Relaxed point defects in K2SnO3 (Pnma)

Each is one defect in a periodic cell, named by the atoms that it adds and removes. Nearby atoms may have rearranged, and its site needn't be the most stable one. Unless it was free, the lattice is the bulk crystal's, which may come from another functional.

One O vacancy (K32O47Sn16, charge +2), loosely relaxed in r2SCAN:
95
Lattice="0 10.3409 -7.0352 0 -10.3409 -7.0352 -11.5118 0 -7.0352" pbc="T T T"
K -9.963 -1.039 -18.361
K -7.233 0.851 -16.774
O -9.527 2.688 -16.688
Sn -7.288 -2.611 -16.48
O -5.787 -1.28 -16.028
O -8.658 -3.932 -15.662
O -8.667 -1.258 -15.683
Sn -10.166 -2.592 -15.205
K -10.07 -6.059 -15.012
K -4.514 0.846 -14.929
K -10.177 0.88 -14.814
O -6.667 2.553 -14.842
K -10.191 4.335 -14.746
K -7.093 -4.255 -13.301
O -10.597 -2.638 -13.318
O -4.832 -2.596 -13.326
K -1.425 -1.016 -13.343
K -7.112 -0.921 -13.293
K -7.071 6.075 -13.29
O -10.634 7.745 -13.319
Sn -1.552 2.524 -13.132
Sn -7.083 -7.782 -12.951
Sn -7.104 2.573 -12.966
O -2.983 1.232 -12.681
O -8.778 -6.467 -12.546
O -8.618 1.242 -12.541
O -8.559 -9.183 -12.361
O -8.553 3.921 -12.432
O -5.624 3.933 -12.262
O -2.656 3.947 -12.326
O -5.805 -6.436 -12.096
O -11.483 1.242 -12.142
O -5.771 1.264 -12.058
O -11.47 3.915 -12.15
O -0.109 1.863 -11.907
Sn -9.971 2.566 -11.692
Sn -4.259 2.577 -11.652
Sn -9.784 -7.855 -11.521
K -4.241 -4.255 -11.335
K -9.891 -4.173 -11.303
O -7.705 -2.587 -11.304
O -1.969 -2.552 -11.332
K -9.989 -0.898 -11.341
K -4.276 -0.937 -11.329
K -9.969 6.049 -11.349
K -4.209 6.098 -11.314
O -7.725 7.729 -11.328
O -3.807 -7.745 -9.765
K -1.546 -6.027 -9.837
K -7.301 0.875 -9.784
O -9.539 2.535 -9.814
O -3.788 2.544 -9.791
K -7.271 4.266 -9.832
K -7.253 -6.044 -9.691
K -1.571 0.899 -9.681
K -1.58 4.242 -9.673
Sn -1.533 -2.572 -9.451
Sn -7.286 -2.577 -9.416
Sn -1.529 7.753 -9.444
O -5.788 -3.917 -8.96
O -0.035 -3.918 -8.985
O -0.023 -1.241 -8.983
O -5.784 6.391 -8.972
O -0.009 6.419 -9.028
O -5.787 -1.243 -8.939
O -2.911 -3.926 -8.666
O -8.663 -3.919 -8.616
O -8.667 -1.245 -8.609
O -2.9 -1.247 -8.614
O -2.893 6.405 -8.627
O -2.916 9.086 -8.644
Sn -10.172 -2.584 -8.162
Sn -4.401 -2.588 -8.167
Sn -4.408 7.735 -8.176
K -10.084 0.902 -7.877
O -0.747 -7.654 -7.81
K -4.465 -6.046 -7.844
K -4.422 0.88 -7.797
O -6.778 2.596 -7.808
O -0.938 2.581 -7.78
K -4.435 4.268 -7.815
K -1.444 -4.123 -6.331
O -4.78 -2.619 -6.273
K -1.33 -0.877 -6.257
K -7.041 -0.962 -6.248
K -1.366 6.058 -6.24
Sn -1.351 2.581 -5.895
O -2.841 1.248 -5.4
O -2.879 3.921 -5.445
O -5.704 1.239 -5.153
Sn -4.223 2.584 -4.617
O -1.937 -2.575 -4.295
K -4.19 -0.924 -4.31
K -1.53 0.891 -2.773
O -0.047 -1.236 -1.894

One O vacancy (K32O47Sn16, charge +1, atomic moments summing to 0.7 μB), loosely relaxed in r2SCAN:
95
Lattice="0 10.3409 -7.0352 0 -10.3409 -7.0352 -11.5118 0 -7.0352" pbc="T T T"
K -10 -0.933 -18.361
K -7.316 0.884 -16.819
O -9.543 2.628 -16.814
Sn -7.295 -2.591 -16.487
O -5.798 -1.258 -16.022
O -8.66 -3.932 -15.683
O -8.67 -1.259 -15.66
Sn -10.164 -2.6 -15.196
K -10.078 -6.081 -14.961
K -10.171 0.899 -14.862
K -4.502 0.874 -14.941
O -6.684 2.563 -14.848
K -10.155 4.28 -14.817
K -7.088 -4.232 -13.308
O -10.582 -2.642 -13.307
O -4.822 -2.576 -13.329
K -1.413 -0.994 -13.311
K -7.101 -0.895 -13.298
K -7.074 6.09 -13.287
O -10.624 7.757 -13.313
Sn -1.416 2.471 -13.002
Sn -7.093 2.586 -12.963
Sn -7.111 -7.738 -12.94
O -2.987 1.249 -12.689
O -8.626 1.258 -12.556
O -8.645 -6.369 -12.522
O -8.63 -9.065 -12.426
O -8.541 3.933 -12.421
O -5.605 3.938 -12.273
O -2.616 3.905 -12.268
O -11.455 3.921 -12.157
O -5.747 -6.407 -12.131
O -11.489 1.247 -12.117
O -5.781 1.275 -12.048
O -0.086 1.314 -12.008
Sn -9.981 -7.719 -11.662
Sn -9.965 2.576 -11.688
Sn -4.231 2.573 -11.661
K -4.232 -4.254 -11.335
K -9.889 -4.198 -11.299
O -7.693 -2.564 -11.305
O -1.973 -2.582 -11.308
K -9.975 -0.893 -11.341
K -4.266 -0.917 -11.329
K -9.964 6.078 -11.347
K -4.19 6.089 -11.325
O -7.733 7.768 -11.333
O -3.786 -7.74 -9.791
K -1.535 -6.05 -9.809
K -7.3 0.887 -9.762
O -9.538 2.535 -9.807
O -3.807 2.532 -9.783
K -7.264 4.256 -9.813
K -7.276 -6.063 -9.75
K -1.574 0.883 -9.674
K -1.585 4.244 -9.655
Sn -7.285 -2.577 -9.415
Sn -1.537 -2.589 -9.426
Sn -1.533 7.749 -9.448
O -5.786 -3.921 -8.958
O -0.033 -3.931 -8.972
O -5.786 6.411 -8.99
O -0.021 6.414 -8.999
O -0.036 -1.256 -8.948
O -5.789 -1.246 -8.933
O -2.92 9.091 -8.665
O -8.665 -3.918 -8.621
O -2.908 -3.933 -8.617
O -2.91 -1.255 -8.607
O -8.671 -1.248 -8.611
O -2.904 6.413 -8.625
Sn -10.174 -2.586 -8.158
Sn -4.414 7.752 -8.183
Sn -4.409 -2.591 -8.148
O -0.82 -7.67 -7.779
K -4.434 -6.074 -7.84
K -10.122 0.897 -7.834
K -4.447 0.886 -7.788
O -6.725 2.596 -7.795
O -0.912 2.57 -7.775
K -4.447 4.268 -7.805
K -1.372 -4.217 -6.304
O -4.816 -2.6 -6.26
K -7.093 -0.898 -6.241
K -1.327 -0.892 -6.248
K -1.348 6.06 -6.244
Sn -1.345 2.58 -5.894
O -2.854 1.249 -5.435
O -2.852 3.926 -5.447
O -5.736 1.262 -5.113
Sn -4.227 2.592 -4.638
O -1.938 -2.6 -4.301
K -4.209 -0.904 -4.308
K -1.528 0.908 -2.738
O -0.044 -1.247 -1.917

One K vacancy (K31O48Sn16, charge -1), relaxed in r2SCAN:
95
Lattice="0 10.3409 -7.0352 0 -10.3409 -7.0352 -11.5118 0 -7.0352" pbc="T T T"
O -11.488 1.223 -19.271
K -9.955 -0.871 -18.358
O -9.572 2.43 -16.925
K -7.285 0.904 -16.812
Sn -7.29 -2.578 -16.466
O -5.792 -1.244 -15.994
O -8.661 -3.912 -15.656
O -8.667 -1.236 -15.658
Sn -10.167 -2.569 -15.193
K -10.186 -6.067 -14.876
K -4.421 0.905 -14.838
K -10.184 1.088 -14.836
O -6.68 2.538 -14.789
K -7.08 -4.269 -13.278
O -10.586 -2.606 -13.306
O -4.831 -2.57 -13.317
K -7.105 -0.867 -13.308
K -1.351 -0.941 -13.308
K -7.166 6.062 -13.308
O -10.567 7.814 -13.324
Sn -7.083 -7.742 -12.969
Sn -1.355 2.585 -12.987
Sn -7.104 2.594 -12.904
O -8.598 -9.097 -12.614
O -8.608 -6.422 -12.529
O -2.855 1.246 -12.505
O -8.608 1.255 -12.469
O -2.843 3.926 -12.53
O -8.546 3.931 -12.311
O -11.475 -6.436 -12.179
O -5.695 3.942 -12.161
O -5.741 -6.419 -12.099
O -11.457 1.226 -12.119
O -5.728 1.265 -12.081
Sn -9.976 -7.792 -11.765
Sn -4.205 2.604 -11.681
Sn -9.976 2.591 -11.644
K -4.216 -4.279 -11.351
K -9.987 6.082 -11.385
K -9.951 -4.292 -11.321
O -1.934 -2.632 -11.336
O -7.687 -2.547 -11.347
K -9.972 -0.905 -11.335
K -4.233 -0.906 -11.332
K -4.18 6.055 -11.33
O -7.71 7.77 -11.317
K -1.573 -6.062 -9.767
K -1.525 0.861 -9.849
O -9.561 2.552 -9.754
O -3.736 2.606 -9.811
K -7.286 4.28 -9.765
O -3.831 -7.738 -9.742
K -7.291 0.928 -9.724
K -7.551 -6.116 -9.594
K -1.245 4.167 -9.623
Sn -7.29 -2.558 -9.455
Sn -1.536 7.779 -9.46
Sn -1.531 -2.603 -9.444
O -5.788 -3.906 -8.999
O -0.022 -3.924 -8.967
O -0.039 -1.254 -8.973
O -5.78 6.424 -8.972
O -0.027 6.459 -9.031
O -5.788 -1.228 -8.948
O -2.916 -1.257 -8.663
O -8.681 -1.224 -8.667
O -8.647 -3.882 -8.647
O -2.906 -3.927 -8.618
O -2.89 6.428 -8.633
O -2.923 9.106 -8.641
Sn -10.166 -2.596 -8.179
Sn -4.416 -2.588 -8.171
Sn -4.403 7.757 -8.166
O -0.939 -7.739 -7.836
K -4.47 -6.055 -7.821
K -10.217 0.871 -7.841
K -4.301 0.949 -7.812
O -6.581 2.629 -7.801
K -4.339 4.264 -7.845
O -1.149 2.342 -7.748
O -4.839 -2.612 -6.285
K -7.101 -0.911 -6.285
K -1.315 -0.86 -6.297
K -1.211 5.992 -6.322
K -1.336 -4.256 -6.24
Sn -1.359 2.543 -5.848
O -2.866 3.903 -5.438
O -2.845 1.219 -5.298
O -5.729 1.248 -5.11
O -0.01 3.888 -5.021
Sn -4.241 2.586 -4.593
O -1.972 -2.532 -4.308
K -4.242 -0.924 -4.31
K -1.554 0.904 -2.739
O -0.047 -1.229 -1.922

One Sn vacancy (K32O48Sn15, charge -4), loosely relaxed in r2SCAN:
95
Lattice="0 10.3409 -7.0352 0 -10.3409 -7.0352 -11.5118 0 -7.0352" pbc="T T T"
K -9.757 0.535 -18.146
K -7.023 1.063 -16.644
O -9.141 2.585 -16.559
Sn -7.248 -2.525 -16.479
O -5.723 -1.201 -16.006
O -8.699 -3.824 -15.786
O -8.586 -1.169 -15.665
Sn -10.153 -2.496 -15.286
K -10.123 0.941 -14.829
K -4.178 0.978 -14.831
K -10.124 4.227 -14.83
K -10.478 -6.097 -14.691
O -6.376 2.588 -14.487
O -10.618 -2.409 -13.419
O -10.618 7.581 -13.416
K -7.105 -4.141 -13.33
O -4.72 -2.465 -13.299
K -7.015 -0.785 -13.284
K -7.01 5.949 -13.286
O -8.424 -6.242 -13.242
K -1.387 -1.028 -13.243
Sn -1.48 2.586 -12.917
Sn -7.133 2.583 -12.701
O -8.684 1.248 -12.421
O -3.107 1.24 -12.427
O -8.684 3.919 -12.423
O -3.11 3.931 -12.426
O -0.346 1.081 -12.324
O -5.769 -6.402 -12.17
O -5.9 1.242 -11.737
O -5.902 3.923 -11.731
Sn -10.058 2.584 -11.62
Sn -4.32 2.584 -11.49
K -4.296 -4.276 -11.385
K -9.909 6.219 -11.35
O -2.039 -2.721 -11.341
O -7.46 -2.495 -11.349
K -9.915 -1.054 -11.348
O -7.452 7.657 -11.349
K -4.289 -0.886 -11.248
K -4.295 6.057 -11.245
K -9.757 -5.703 -11.111
O -3.912 -7.76 -9.879
K -1.472 0.933 -9.873
K -1.472 4.235 -9.871
K -1.574 -6.061 -9.832
O -9.737 2.586 -9.717
O -3.604 2.583 -9.691
K -7.025 -6.234 -9.61
Sn -1.514 -2.592 -9.492
Sn -1.515 7.761 -9.487
Sn -7.25 -2.649 -9.445
K -7.487 0.903 -9.446
K -7.489 4.266 -9.444
O -0.025 -1.21 -9.092
O -0.026 6.379 -9.087
O -5.724 -3.972 -8.971
O -0.013 -3.885 -9.015
O -5.791 -1.307 -8.853
O -8.699 -1.347 -8.751
O -5.791 6.474 -8.849
O -2.865 -3.944 -8.652
O -2.888 -1.275 -8.658
O -2.889 6.443 -8.658
O -8.586 -4.002 -8.623
O -2.864 9.112 -8.644
Sn -10.153 -2.674 -8.248
Sn -4.365 -2.638 -8.16
Sn -4.366 7.806 -8.157
O -6.256 2.583 -7.898
O -1.472 -7.753 -7.849
K -4.174 -6.153 -7.801
K -4.353 0.866 -7.842
O -0.886 2.582 -7.788
K -4.353 4.301 -7.843
K -10.477 0.929 -7.655
O -4.715 -2.71 -6.267
K -7.106 -1.035 -6.296
K -1.329 -0.854 -6.308
K -1.329 6.023 -6.307
K -1.395 -4.14 -6.207
O -8.424 1.065 -6.206
Sn -7.179 2.581 -6.16
Sn -1.39 2.583 -5.925
O -2.88 1.242 -5.49
O -2.879 3.925 -5.488
O -0.349 -6.247 -5.289
O -5.769 1.226 -5.134
O -0.032 1.245 -5.079
O -0.031 3.923 -5.083
Sn -4.327 2.583 -4.734
K -4.296 -0.898 -4.35
O -2.038 -2.447 -4.302
K -1.576 0.888 -2.793
O -0.014 -1.286 -1.976

One Sn vacancy (K32O48Sn15, charge -3, atomic moments summing to 0.8 μB), relaxed in r2SCAN:
95
Lattice="0 10.3409 -7.0352 0 -10.3409 -7.0352 -11.5118 0 -7.0352" pbc="T T T"
K -9.962 -0.515 -18.43
K -7.244 0.915 -16.974
Sn -7.297 -2.572 -16.471
O -9.238 2.582 -16.505
O -5.799 -1.227 -15.997
O -8.686 -3.912 -15.706
O -8.666 -1.239 -15.665
Sn -10.172 -2.592 -15.197
K -4.361 0.96 -14.869
K -10.17 0.852 -14.786
O -6.695 2.584 -14.781
K -10.17 4.315 -14.787
K -10.243 -6.147 -14.534
K -7.025 -4.203 -13.326
O -10.556 -2.579 -13.304
O -4.74 -2.501 -13.311
K -7.075 -0.862 -13.302
K -1.472 -0.918 -13.305
K -7.073 6.028 -13.303
O -10.556 7.75 -13.302
Sn -7.184 -7.757 -13.007
Sn -7.143 2.584 -12.891
Sn -1.316 2.585 -12.867
O -8.369 -9.297 -12.682
O -8.37 -6.217 -12.679
O -3.014 1.243 -12.512
O -3.015 3.927 -12.512
O -8.646 1.24 -12.438
O -8.646 3.928 -12.439
O -5.632 -6.408 -12.195
O -0.26 1.045 -12.202
O -11.475 1.239 -12.124
O -11.474 3.93 -12.125
O -5.83 1.243 -12.039
O -5.831 3.925 -12.038
Sn -4.272 2.585 -11.662
Sn -9.998 2.585 -11.616
K -9.964 -4.652 -11.398
K -4.201 -4.285 -11.361
O -1.962 -2.631 -11.323
O -7.617 -2.531 -11.334
K -9.964 -0.972 -11.313
K -4.25 -0.861 -11.296
K -4.251 6.03 -11.296
K -9.964 6.141 -11.314
O -7.617 7.697 -11.334
K -7.247 -6.087 -9.939
O -3.768 -7.758 -9.849
K -1.499 0.924 -9.845
O -3.784 2.584 -9.78
K -1.5 4.245 -9.844
K -1.494 -6.104 -9.744
K -7.376 0.916 -9.653
O -9.641 2.585 -9.717
K -7.376 4.253 -9.654
Sn -7.297 -2.601 -9.435
Sn -1.528 -2.592 -9.445
Sn -1.528 7.76 -9.444
O -5.799 -3.946 -8.962
O -0.045 -3.925 -8.953
O -5.791 -1.272 -8.929
O -0.044 -1.248 -8.941
O -5.791 6.44 -8.927
O -0.044 6.417 -8.939
O -2.931 -3.945 -8.707
O -8.686 -1.261 -8.671
O -2.93 9.113 -8.706
O -8.666 -3.933 -8.627
O -2.91 -1.268 -8.63
O -2.909 6.436 -8.629
Sn -10.172 -2.58 -8.16
Sn -4.406 -2.619 -8.177
Sn -4.406 7.787 -8.177
O -1.119 -7.755 -7.79
K -4.361 -6.132 -7.835
K -4.423 0.915 -7.818
O -6.536 2.585 -7.835
O -0.846 2.584 -7.806
K -4.422 4.253 -7.819
K -10.244 0.975 -7.499
K -1.474 -4.255 -6.27
O -4.74 -2.672 -6.276
K -7.026 -0.973 -6.291
K -1.323 -0.908 -6.265
K -1.322 6.076 -6.265
Sn -1.314 2.585 -5.931
O -2.79 1.239 -5.491
O -2.79 3.93 -5.49
O -0.261 -6.216 -5.165
O -5.632 1.235 -5.161
Sn -4.208 2.584 -4.707
O -1.961 -2.542 -4.287
K -4.2 -0.887 -4.325
K -1.494 0.933 -2.707
O -0.045 -1.247 -1.918

One interstitial O atom (K32O49Sn16, charge -2), loosely relaxed in r2SCAN:
97
Lattice="0 10.3409 -7.0352 0 -10.3409 -7.0352 -11.5118 0 -7.0352" pbc="T T T"
K -10.322 -0.889 -18.178
K -7.268 0.826 -16.812
O -9.598 2.712 -16.762
Sn -7.251 -2.657 -16.381
O -5.68 -1.348 -16.093
O -11.498 -3.855 -15.95
O -11.475 -1.173 -15.75
O -8.651 -3.942 -15.562
O -8.575 -1.271 -15.573
Sn -10.122 -2.569 -15.076
K -4.459 0.862 -14.916
K -10.225 -5.983 -14.766
K -10.068 0.975 -14.808
O -6.719 2.496 -14.837
K -10.146 4.378 -14.78
K -1.085 -0.657 -13.457
O -4.831 -2.713 -13.327
K -6.83 6.075 -13.344
O -10.443 7.988 -13.345
K -7.127 -4.32 -13.233
O -10.53 -2.639 -13.192
K -6.996 -1.079 -12.968
Sn -7.127 -7.841 -12.928
Sn -7.082 2.534 -12.942
Sn -1.326 2.646 -12.918
O -2.851 1.295 -12.657
O -8.578 -6.438 -12.482
O -8.573 3.908 -12.534
O -8.677 -9.081 -12.342
O -8.578 1.239 -12.346
O -2.785 3.904 -12.252
O -5.709 -6.494 -12.239
O -11.438 -6.334 -12.196
O -5.679 1.163 -12.232
O -11.453 3.997 -12.22
O -11.492 1.321 -12.084
O -5.718 3.818 -12.062
O -0.034 1.354 -11.958
K -3.799 -0.962 -11.707
Sn -4.207 2.488 -11.66
Sn -9.971 2.649 -11.672
Sn -9.991 -7.682 -11.615
K -9.896 6.138 -11.397
K -4.538 -4.25 -11.263
O -1.376 -2.07 -11.284
K -9.908 -0.921 -11.294
K -9.941 -4.287 -11.229
K -4.183 5.905 -11.17
O -7.594 7.581 -11.238
O -7.789 -2.819 -11.147
O -5.309 -1.71 -9.912
O -3.776 -7.79 -9.809
K -1.469 -6.096 -9.803
K -7.032 0.722 -9.835
O -3.873 2.38 -9.756
O -9.627 2.799 -9.784
K -7.316 -6.08 -9.732
K -7.319 4.217 -9.735
K -1.447 4.242 -9.742
K -1.617 0.846 -9.639
Sn -1.47 -2.499 -9.392
Sn -1.515 7.782 -9.372
Sn -7.099 -2.589 -9.3
O -2.894 -3.926 -9.226
O -5.802 -4.192 -8.898
O -5.79 6.312 -8.86
O -0.014 6.47 -8.899
O -8.656 -1.157 -8.817
O -2.886 6.348 -8.667
O -8.618 -3.865 -8.455
O -2.805 -1.342 -8.354
O -2.825 9.018 -8.358
Sn -4.4 -2.75 -8.249
Sn -10.085 -2.502 -8.214
Sn -4.371 7.67 -8.159
K -10.034 1.028 -7.941
O -0.889 -7.786 -7.767
K -4.621 0.59 -7.802
O -6.802 2.432 -7.798
O -0.869 2.594 -7.794
K -4.408 4.135 -7.799
K -4.26 -6.03 -7.748
O -6.11 -1.845 -7.478
O -4.015 -3.535 -6.481
K -1.482 -4.145 -6.184
K -1.275 -0.88 -6.166
K -7.939 -1.05 -6.084
K -1.411 6.269 -6.092
Sn -1.346 2.629 -5.924
O -2.869 1.26 -5.554
O -2.833 3.938 -5.408
O -5.754 1.193 -5.053
K -4.588 -1.319 -4.919
Sn -4.22 2.538 -4.654
O -2.046 -2.441 -4.184
K -1.632 0.839 -2.774
O -0.007 -1.193 -1.966

One interstitial O atom (K32O49Sn16, charge -1, atomic moments summing to 0.9 μB), loosely relaxed in r2SCAN:
97
Lattice="0 10.3409 -7.0352 0 -10.3409 -7.0352 -11.5118 0 -7.0352" pbc="T T T"
K -10.311 -0.884 -18.185
K -7.277 0.863 -16.78
O -9.56 2.671 -16.761
Sn -7.241 -2.661 -16.389
O -11.489 -3.887 -15.989
O -5.711 -1.33 -16.02
O -8.619 -1.277 -15.664
O -8.643 -3.946 -15.571
Sn -10.129 -2.588 -15.113
K -4.438 0.87 -14.894
K -10.191 -6.026 -14.776
K -10.121 0.943 -14.826
O -6.666 2.574 -14.839
K -10.14 4.335 -14.796
K -1.13 -0.7 -13.433
K -7.082 -4.339 -13.253
O -4.801 -2.684 -13.276
K -6.857 6.036 -13.348
O -10.387 7.968 -13.321
O -10.547 -2.615 -13.23
K -7.048 -1.027 -13.12
Sn -7.082 2.544 -12.954
Sn -7.12 -7.83 -12.915
Sn -1.328 2.623 -12.912
O -2.846 1.263 -12.605
O -8.568 3.914 -12.524
O -8.687 -9.081 -12.391
O -8.567 -6.433 -12.441
O -8.592 1.236 -12.428
O -2.803 3.899 -12.317
O -5.699 -6.495 -12.198
O -11.441 -6.351 -12.19
O -5.694 1.168 -12.221
O -11.447 3.973 -12.204
O -11.49 1.299 -12.082
O -5.721 3.828 -12.066
O -0.033 1.336 -11.948
Sn -4.211 2.495 -11.668
Sn -9.963 2.629 -11.683
Sn -9.991 -7.694 -11.607
K -3.891 -0.943 -11.597
K -9.873 6.116 -11.378
K -9.957 -4.269 -11.284
K -4.368 -4.337 -11.314
O -1.49 -2.172 -11.321
K -9.936 -0.905 -11.309
O -7.513 7.537 -11.257
O -7.75 -2.768 -11.249
K -4.203 5.882 -11.122
O -3.772 -7.784 -9.79
K -7.294 -6.064 -9.765
K -1.451 -6.131 -9.781
K -7.16 0.84 -9.826
O -3.851 2.435 -9.767
O -9.569 2.711 -9.796
O -5.49 -1.409 -9.698
K -1.622 0.85 -9.661
K -7.301 4.234 -9.735
K -1.468 4.233 -9.745
Sn -7.186 -2.593 -9.384
Sn -1.466 -2.543 -9.421
Sn -1.518 7.765 -9.37
O -2.893 -3.965 -9.127
O -5.776 -4.055 -8.989
O -0.011 6.45 -8.878
O -8.652 -1.191 -8.808
O -0.003 -1.208 -8.756
O -5.778 6.327 -8.821
O -2.883 6.357 -8.632
O -8.608 -3.876 -8.501
O -2.843 -1.363 -8.424
O -2.841 9.034 -8.414
Sn -4.353 -2.77 -8.202
Sn -10.102 -2.526 -8.197
Sn -4.369 7.687 -8.119
K -10.069 0.99 -7.909
O -0.879 -7.818 -7.758
K -4.31 -6.057 -7.758
K -4.586 0.684 -7.813
O -6.767 2.486 -7.779
O -0.889 2.578 -7.788
K -4.395 4.141 -7.786
O -6.021 -1.686 -7.586
O -4.14 -3.475 -6.399
K -1.528 -4.169 -6.198
K -1.28 -0.889 -6.192
K -7.866 -1.047 -6.057
K -1.353 6.208 -6.137
Sn -1.344 2.608 -5.912
O -2.869 1.237 -5.521
O -2.827 3.917 -5.392
O -5.764 1.185 -5.036
K -4.47 -1.242 -4.755
Sn -4.22 2.521 -4.634
O -1.995 -2.48 -4.196
K -1.612 0.838 -2.76
O -0.007 -1.216 -1.938

One interstitial K atom (K33O48Sn16, charge +1), loosely relaxed in r2SCAN:
97
Lattice="0 10.3409 -7.0352 0 -10.3409 -7.0352 -11.5118 0 -7.0352" pbc="T T T"
O -11.434 1.246 -19.247
K -9.828 -0.822 -18.385
K -7.089 0.97 -16.938
O -9.571 2.75 -16.937
Sn -7.297 -2.542 -16.375
O -11.478 -1.352 -16.345
O -11.51 6.33 -15.777
O -8.693 -3.907 -15.687
O -5.869 -1.219 -15.748
O -8.711 -1.228 -15.617
Sn -10.216 -2.591 -15.259
K -10.198 -6.078 -14.884
K -9.411 1.228 -14.949
K -4.42 0.837 -14.754
O -6.898 2.507 -14.797
K -10.134 4.283 -14.778
O -10.821 -2.393 -13.42
K -7.093 -4.288 -13.271
K -1.292 -0.952 -13.253
O -4.887 -2.565 -13.221
K -7.119 -0.93 -13.194
K -7.052 6.108 -13.211
O -10.503 7.838 -13.23
Sn -7.083 -7.751 -13.034
Sn -1.346 2.533 -13.015
Sn -7.1 2.587 -12.87
O -8.601 -6.4 -12.63
O -2.879 3.849 -12.623
O -8.56 -9.072 -12.514
O -2.803 1.182 -12.441
O -8.601 1.255 -12.358
O -8.579 3.939 -12.397
O -11.495 -6.428 -12.265
O -5.721 -6.48 -12.138
O -5.701 1.234 -12.137
O -5.699 3.905 -12.145
O -11.438 3.961 -12.092
O -11.499 1.302 -11.947
Sn -9.96 -7.713 -11.785
Sn -4.188 2.555 -11.691
Sn -9.961 2.619 -11.564
K -10.195 -4.2 -11.382
O -2.076 -2.609 -11.352
K -4.25 -4.31 -11.341
O -7.803 -2.691 -11.295
K -10.021 -0.91 -11.281
K -4.22 -0.917 -11.309
K -4.2 5.945 -11.271
K -9.922 6.121 -11.316
O -7.473 7.948 -11.261
K -1.48 0.911 -9.927
O -3.985 -7.954 -9.793
K -1.593 -6.144 -9.762
K -7.349 -6.036 -9.809
K -7.296 0.887 -9.762
O -3.704 2.626 -9.821
K -1.428 4.245 -9.778
O -9.481 2.613 -9.7
K -7.261 4.285 -9.742
Sn -1.551 -2.654 -9.501
Sn -7.317 -2.622 -9.426
Sn -1.539 7.581 -9.298
O -5.774 -1.295 -8.968
O -5.769 6.446 -8.956
O -5.822 -3.956 -8.92
O -0.081 -3.986 -8.941
O -3.014 8.993 -8.852
O -2.965 -3.987 -8.726
O -8.695 -1.249 -8.68
O -8.632 -3.918 -8.497
O -2.803 -1.316 -8.502
O -2.885 6.379 -8.304
Sn -4.407 -2.641 -8.183
Sn -10.153 -2.599 -8.091
Sn -4.428 7.731 -8.057
O -0.966 -7.846 -7.87
K -4.505 -6.157 -7.882
K -10.225 0.873 -7.852
K -4.367 0.897 -7.88
O -6.588 2.579 -7.863
K -4.36 4.224 -7.796
O -0.835 2.515 -7.707
K -0.438 -0.044 -7.155
K -1.361 -4.422 -6.412
K -7.146 -0.878 -6.39
O -4.69 -2.608 -6.26
K -1.275 6.047 -6.143
Sn -1.314 2.62 -5.824
K -2.355 -1.47 -5.714
O -2.803 1.205 -5.484
O -5.703 1.19 -5.257
O -2.833 3.89 -5.333
Sn -4.227 2.493 -4.67
O -1.78 -3.267 -4.104
K -4.8 -1.021 -4.114
K -1.644 0.804 -2.732
O -0.093 -1.343 -1.889

One interstitial Sn atom (K32O48Sn17, charge +4), loosely relaxed in r2SCAN:
97
Lattice="0 10.3409 -7.0352 0 -10.3409 -7.0352 -11.5118 0 -7.0352" pbc="T T T"
O -11.423 1.212 -19.272
K -9.898 -0.961 -18.7
K -7.081 0.882 -17.073
O -9.525 2.725 -16.875
O -11.41 -1.581 -16.668
Sn -7.411 -2.507 -16.3
O -5.892 -1.189 -15.829
O -8.864 -3.904 -15.665
Sn -10.37 -2.612 -15.263
O -8.806 -1.29 -15.244
K -10.269 -6.157 -14.879
K -11.382 0.295 -14.896
K -8.892 1.353 -14.865
K -10.353 4.32 -14.807
K -4.386 0.873 -14.696
O -6.652 2.538 -14.701
K -7.102 -4.307 -13.324
O -4.745 -2.671 -13.326
O -10.662 7.455 -13.32
K -1.363 -0.994 -13.246
K -6.984 -0.951 -13.091
K -7.521 6.094 -13.071
Sn -7.16 -7.701 -13.019
Sn -1.364 2.535 -12.961
Sn -7.053 2.599 -12.788
O -8.712 -6.423 -12.656
O -8.713 3.845 -12.544
O -2.914 3.882 -12.546
O -8.511 -9.09 -12.421
O -2.809 1.205 -12.4
O -11.324 1.109 -12.271
O -8.467 1.203 -12.238
O -5.652 1.246 -12.087
O -5.769 3.942 -11.967
O -5.912 -6.416 -11.909
Sn -9.992 -7.766 -11.709
Sn -9.983 2.513 -11.628
Sn -4.2 2.586 -11.618
O -2.201 -2.724 -11.373
K -10.068 -1.012 -11.392
K -4.269 -0.934 -11.399
K -4.55 -4.146 -11.258
K -4.356 6.065 -11.306
K -9.903 -4.453 -11.179
K -10.203 5.958 -11.232
O -7.639 8.005 -11.179
O -7.366 -2.773 -11.142
K -1.635 0.859 -10.023
O -3.795 -8.044 -9.827
K -1.651 -6.197 -9.776
O -3.702 2.586 -9.761
K -1.537 4.245 -9.8
K -7.272 0.903 -9.696
O -9.605 2.567 -9.742
K -7.414 4.306 -9.71
K -7.334 -6.049 -9.567
Sn -1.572 -2.765 -9.566
Sn -1.548 7.831 -9.417
Sn -7.259 -2.618 -9.217
O -0.097 6.456 -9.093
O -5.582 -1.279 -8.899
O -5.931 6.466 -8.887
O -3.009 6.471 -8.921
O -3.129 -3.953 -8.833
O -0.24 -4.069 -8.738
O -8.755 -3.963 -8.69
O -2.947 9.116 -8.657
O -8.607 -1.298 -8.444
O -2.474 -1.372 -8.238
Sn -4.462 7.762 -8.185
O -5.949 -3.803 -8.133
Sn -10.205 -2.637 -8.143
Sn -4.327 -2.58 -8.024
O -0.945 2.585 -7.854
K -4.411 4.294 -7.927
O -1.009 -7.755 -7.817
K -4.459 -6.167 -7.789
K -10.18 0.898 -7.802
K -4.324 1.007 -7.811
O -6.598 2.692 -7.817
O -0.026 -2.044 -6.595
K -1.403 -4.519 -6.3
K -1.541 5.913 -6.285
K -7.011 -0.842 -6.247
O -3.813 -2.314 -6.123
Sn -1.951 -1.386 -6.124
Sn -1.286 2.325 -5.975
O -2.432 0.521 -5.794
O -2.97 3.429 -5.652
O -5.629 1.249 -5.311
O -0.031 -6.457 -5.077
O -0.127 3.747 -5.012
Sn -4.414 2.632 -4.567
O -1.726 -2.242 -4.336
K -4.317 -0.697 -3.968
K -1.422 0.886 -2.735
O -0.021 -1.235 -1.845
